Relaxed structures from a DFT study of Al(CH3)2ClF adsorbed on Al/Rh-terminated RhAl(110)

They can include metastable forms and reference structures, such as a clean host or a free molecule. Learned potentials proposed many of the starting structures, and made any amorphous part.

A slab (Al33C2ClFH6Rh32), relaxed in rev-vdW-DF2 with the first 32 atoms held:
75
Lattice="10.3569 0 0 -3.4523 9.7646 0 0 0 25" pbc="T T F"
Rh 0.863 1.221 6
Al 3.452 1.221 6
Rh 6.042 1.221 6
Al 8.631 1.221 6
Al 0 3.662 6
Rh 2.589 3.662 6
Al 5.178 3.662 6
Rh 7.768 3.662 6
Rh -0.863 6.103 6
Al 1.726 6.103 6
Rh 4.315 6.103 6
Al 6.905 6.103 6
Al -1.726 8.544 6
Rh 0.863 8.544 6
Al 3.452 8.544 6
Rh 6.042 8.544 6
Al 0 0 8.114
Rh 2.589 0 8.114
Al 5.178 0 8.114
Rh 7.768 0 8.114
Rh -0.863 2.441 8.114
Al 1.726 2.441 8.114
Rh 4.315 2.441 8.114
Al 6.905 2.441 8.114
Al -1.726 4.882 8.114
Rh 0.863 4.882 8.114
Al 3.452 4.882 8.114
Rh 6.042 4.882 8.114
Rh -2.589 7.324 8.114
Al 0 7.324 8.114
Rh 2.589 7.324 8.114
Al 5.179 7.324 8.114
Rh 0.858 1.221 10.182
Al 3.446 1.218 10.229
Rh 6.046 1.219 10.175
Al 8.632 1.222 10.24
Al -0.001 3.656 10.247
Rh 2.584 3.675 10.214
Al 5.175 3.666 10.238
Rh 7.771 3.657 10.176
Rh -0.855 6.097 10.188
Rh 4.292 6.11 10.214
Al 6.905 6.106 10.23
Al -1.727 8.546 10.239
Rh 0.881 8.533 10.19
Rh 6.042 8.546 10.184
Al 1.732 6.101 10.278
Al 3.457 8.544 10.256
Rh 7.78 0.019 12.244
Rh 4.314 2.426 12.223
Rh 6.053 4.889 12.221
Rh -2.583 7.323 12.245
Rh -0.861 9.76 12.238
Rh 9.484 2.431 12.251
Rh 0.844 4.873 12.28
Rh 2.599 7.339 12.329
Al 5.165 0.026 12.384
Al 1.721 2.408 12.396
Al 6.903 2.447 12.426
Al 8.605 4.875 12.402
Al -0.024 7.345 12.388
Al 5.211 7.326 12.389
Al -3.442 9.764 12.456
Al 3.488 4.861 12.623
H 0.485 4.842 14.344
F 3.498 4.8 14.491
Cl 2.558 7.686 14.84
C 0.678 4.886 15.457
H 0.538 3.852 15.812
Al 2.48 5.604 15.761
H -0.141 5.501 15.862
H 4.482 6.01 17.312
C 3.464 5.612 17.443
H 3.556 4.595 17.857
H 2.965 6.229 18.206

A slab (Al33C2ClFH6Rh32), relaxed in rev-vdW-DF2 with the first 32 atoms held:
75
Lattice="10.3569 0 0 -3.4523 9.7646 0 0 0 25" pbc="T T F"
Rh 0.863 1.221 6
Al 3.452 1.221 6
Rh 6.042 1.221 6
Al 8.631 1.221 6
Al 0 3.662 6
Rh 2.589 3.662 6
Al 5.178 3.662 6
Rh 7.768 3.662 6
Rh -0.863 6.103 6
Al 1.726 6.103 6
Rh 4.315 6.103 6
Al 6.905 6.103 6
Al -1.726 8.544 6
Rh 0.863 8.544 6
Al 3.452 8.544 6
Rh 6.042 8.544 6
Al 0 0 8.114
Rh 2.589 0 8.114
Al 5.178 0 8.114
Rh 7.768 0 8.114
Rh -0.863 2.441 8.114
Al 1.726 2.441 8.114
Rh 4.315 2.441 8.114
Al 6.905 2.441 8.114
Al -1.726 4.882 8.114
Rh 0.863 4.882 8.114
Al 3.452 4.882 8.114
Rh 6.042 4.882 8.114
Rh -2.589 7.324 8.114
Al 0 7.324 8.114
Rh 2.589 7.324 8.114
Al 5.179 7.324 8.114
Rh 0.879 1.208 10.19
Rh 6.027 1.22 10.214
Al 8.631 1.228 10.229
Al -0.003 3.662 10.239
Rh 2.597 3.656 10.188
Al 5.183 3.665 10.247
Rh 7.766 3.666 10.182
Rh -0.864 6.102 10.184
Al 1.723 6.102 10.23
Rh 4.321 6.102 10.176
Al 6.904 6.101 10.24
Al 3.447 8.546 10.238
Rh 6.044 8.54 10.175
Rh 0.849 8.564 10.214
Al 3.456 1.216 10.278
Al -1.725 8.54 10.257
Rh 7.781 0.006 12.223
Rh -0.858 2.441 12.238
Rh 0.866 4.877 12.245
Rh 2.587 7.31 12.221
Rh 7.754 7.306 12.244
Rh 4.318 2.462 12.28
Rh 6.048 4.895 12.251
Rh -0.875 9.751 12.329
Al 10.328 0.004 12.383
Al 1.698 2.457 12.388
Al 6.934 2.456 12.397
Al 3.45 4.908 12.403
Al 0.008 7.292 12.389
Al 5.172 7.323 12.426
Al -1.722 4.873 12.456
Al 1.758 9.738 12.624
H 4.232 2.804 14.347
F 1.817 9.745 14.493
Cl -1.218 9.676 14.84
C 4.257 2.608 15.46
Al 4.173 0.671 15.763
H 5.189 3.081 15.812
H 3.408 3.181 15.867
H 1.009 8.409 17.309
C 1.034 9.501 17.445
H 2.017 9.76 17.868
H 0.276 9.756 18.201

A slab (Al33C2ClFH6Rh32), relaxed in rev-vdW-DF2 with the first 32 atoms held:
75
Lattice="10.3569 0 0 -3.4523 9.7646 0 0 0 25" pbc="T T F"
Rh 0.863 1.221 6
Al 3.452 1.221 6
Rh 6.042 1.221 6
Al 8.631 1.221 6
Al 0 3.662 6
Rh 2.589 3.662 6
Al 5.178 3.662 6
Rh 7.768 3.662 6
Rh -0.863 6.103 6
Al 1.726 6.103 6
Rh 4.315 6.103 6
Al 6.905 6.103 6
Al -1.726 8.544 6
Rh 0.863 8.544 6
Al 3.452 8.544 6
Rh 6.042 8.544 6
Al 0 0 8.114
Rh 2.589 0 8.114
Al 5.178 0 8.114
Rh 7.768 0 8.114
Rh -0.863 2.441 8.114
Al 1.726 2.441 8.114
Rh 4.315 2.441 8.114
Al 6.905 2.441 8.114
Al -1.726 4.882 8.114
Rh 0.863 4.882 8.114
Al 3.452 4.882 8.114
Rh 6.042 4.882 8.114
Rh -2.589 7.324 8.114
Al 0 7.324 8.114
Rh 2.589 7.324 8.114
Al 5.179 7.324 8.114
Rh 0.839 1.228 10.213
Al 3.453 1.222 10.233
Rh 6.041 1.222 10.181
Rh 7.785 3.649 10.191
Rh 2.59 3.663 10.187
Al 5.178 3.665 10.239
Rh -0.857 6.1 10.177
Al 1.731 6.108 10.244
Rh 4.311 6.104 10.184
Al 6.897 6.1 10.231
Al -1.729 8.548 10.239
Rh 0.866 8.542 10.179
Al 3.45 8.537 10.241
Rh 6.047 8.55 10.206
Al 8.635 1.216 10.266
Al 0.004 3.662 10.257
Rh 2.599 0.004 12.222
Rh 4.319 2.443 12.248
Rh 0.877 4.902 12.246
Rh 6.048 4.873 12.236
Rh 7.77 7.306 12.226
Rh 4.294 9.748 12.237
Rh -0.849 2.439 12.32
Rh 2.587 7.323 12.259
Al 1.75 2.442 12.384
Al 6.879 2.443 12.395
Al 8.62 4.902 12.382
Al 0.007 7.335 12.425
Al 5.169 7.3 12.43
Al 1.719 9.756 12.439
Al 3.467 4.893 12.457
Al -3.441 9.735 12.629
F 6.903 9.676 14.483
Cl 9.159 2.725 14.799
H 2.232 2.172 15.315
Al -0.044 1.058 15.899
C 1.785 1.685 16.198
H 2.452 0.85 16.469
H 4.7 9.737 16.763
H 1.826 2.416 17.022
C 9.104 0.286 17.22
H 6.096 9.164 17.7
H 8.862 1.001 18.022

A slab (Al33C2ClFH6Rh32), relaxed in rev-vdW-DF2 with the first 32 atoms held:
75
Lattice="10.3569 0 0 -3.4523 9.7646 0 0 0 25" pbc="T T F"
Rh 0.863 1.221 6
Al 3.452 1.221 6
Rh 6.042 1.221 6
Al 8.631 1.221 6
Al 0 3.662 6
Rh 2.589 3.662 6
Al 5.178 3.662 6
Rh 7.768 3.662 6
Rh -0.863 6.103 6
Al 1.726 6.103 6
Rh 4.315 6.103 6
Al 6.905 6.103 6
Al -1.726 8.544 6
Rh 0.863 8.544 6
Al 3.452 8.544 6
Rh 6.042 8.544 6
Al 0 0 8.114
Rh 2.589 0 8.114
Al 5.178 0 8.114
Rh 7.768 0 8.114
Rh -0.863 2.441 8.114
Al 1.726 2.441 8.114
Rh 4.315 2.441 8.114
Al 6.905 2.441 8.114
Al -1.726 4.882 8.114
Rh 0.863 4.882 8.114
Al 3.452 4.882 8.114
Rh 6.042 4.882 8.114
Rh -2.589 7.324 8.114
Al 0 7.324 8.114
Rh 2.589 7.324 8.114
Al 5.179 7.324 8.114
Rh 0.861 1.224 10.184
Al 3.449 1.221 10.239
Rh 6.04 1.222 10.181
Al 8.636 1.225 10.241
Al -0.003 3.656 10.244
Rh 2.588 3.661 10.187
Al 5.177 3.661 10.234
Rh 7.771 3.66 10.179
Rh -0.859 6.098 10.177
Rh 4.3 6.123 10.213
Al 6.899 6.104 10.24
Rh 0.88 8.532 10.191
Rh 6.037 8.537 10.206
Al -1.726 8.552 10.231
Al 1.727 6.099 10.256
Al 3.458 8.542 10.265
Rh 7.776 0.027 12.236
Rh 4.314 2.438 12.248
Rh 0.849 4.863 12.246
Rh 6.04 4.872 12.223
Rh -2.573 7.327 12.226
Rh -0.853 9.762 12.236
Rh -0.864 2.444 12.259
Rh 2.596 7.312 12.318
Al 0.019 0.018 12.428
Al 5.168 0.024 12.395
Al 6.91 2.451 12.44
Al 3.459 4.86 12.387
Al 8.622 4.872 12.426
Al -0.023 7.327 12.381
Al 1.722 2.425 12.458
Al 5.21 7.322 12.629
F 5.258 7.369 14.481
Cl 2.199 7.557 14.793
H 3.928 4.562 15.43
Al 4.163 7.098 15.914
C 4.19 5.182 16.303
H 5.19 4.856 16.635
H 4.447 9.546 16.629
H 3.481 4.924 17.106
C 4.473 8.575 17.149
H 5.456 8.492 17.64
H 3.715 8.611 17.947

A slab (Al33C2ClFH6Rh32), relaxed in rev-vdW-DF2 with the first 32 atoms held:
75
Lattice="10.3569 0 0 -3.4523 9.7646 0 0 0 25" pbc="T T F"
Rh 0.863 1.221 6
Al 3.452 1.221 6
Rh 6.042 1.221 6
Al 8.631 1.221 6
Al 0 3.662 6
Rh 2.589 3.662 6
Al 5.178 3.662 6
Rh 7.768 3.662 6
Rh -0.863 6.103 6
Al 1.726 6.103 6
Rh 4.315 6.103 6
Al 6.905 6.103 6
Al -1.726 8.544 6
Rh 0.863 8.544 6
Al 3.452 8.544 6
Rh 6.042 8.544 6
Al 0 0 8.114
Rh 2.589 0 8.114
Al 5.178 0 8.114
Rh 7.768 0 8.114
Rh -0.863 2.441 8.114
Al 1.726 2.441 8.114
Rh 4.315 2.441 8.114
Al 6.905 2.441 8.114
Al -1.726 4.882 8.114
Rh 0.863 4.882 8.114
Al 3.452 4.882 8.114
Rh 6.042 4.882 8.114
Rh -2.589 7.324 8.114
Al 0 7.324 8.114
Rh 2.589 7.324 8.114
Al 5.179 7.324 8.114
Rh 0.865 1.227 10.181
Rh 6.012 1.235 10.199
Al 8.639 1.221 10.228
Rh 2.63 3.643 10.249
Al -0.006 3.656 10.224
Rh 7.743 3.676 10.191
Rh -0.876 6.113 10.171
Al 1.721 6.106 10.227
Rh 4.331 6.079 10.221
Al -1.734 8.544 10.239
Rh 6.053 8.536 10.173
Rh 0.852 8.556 10.172
Al 3.465 8.55 10.212
Al 3.442 1.221 10.26
Al 5.172 3.65 10.32
Al 6.898 6.099 10.266
Rh 7.781 0.011 12.213
Rh 9.489 2.45 12.236
Rh 0.811 4.888 12.205
Rh 2.569 7.388 12.194
Rh -0.901 9.757 12.237
Rh -2.592 7.33 12.256
Al 5.192 0.019 12.373
Al 1.686 2.442 12.43
Al 6.943 2.417 12.364
Al -1.722 4.882 12.396
Rh 6.032 4.868 12.362
Al -0.009 7.337 12.409
Al 5.178 7.364 12.386
Al 10.343 0.015 12.456
Rh 4.271 2.393 12.506
Al 3.373 4.959 12.459
H 5.286 0.162 14.339
F 3.29 5.097 14.33
C 4.774 1.163 14.366
Al 4.244 3.612 14.749
H 3.861 0.958 14.937
Cl 6.258 4.606 14.925
H 5.508 1.68 15.015
H 2.564 2.564 16.387
C 3.517 3.107 16.492
H 4.193 2.486 17.096
H 3.308 4.029 17.057
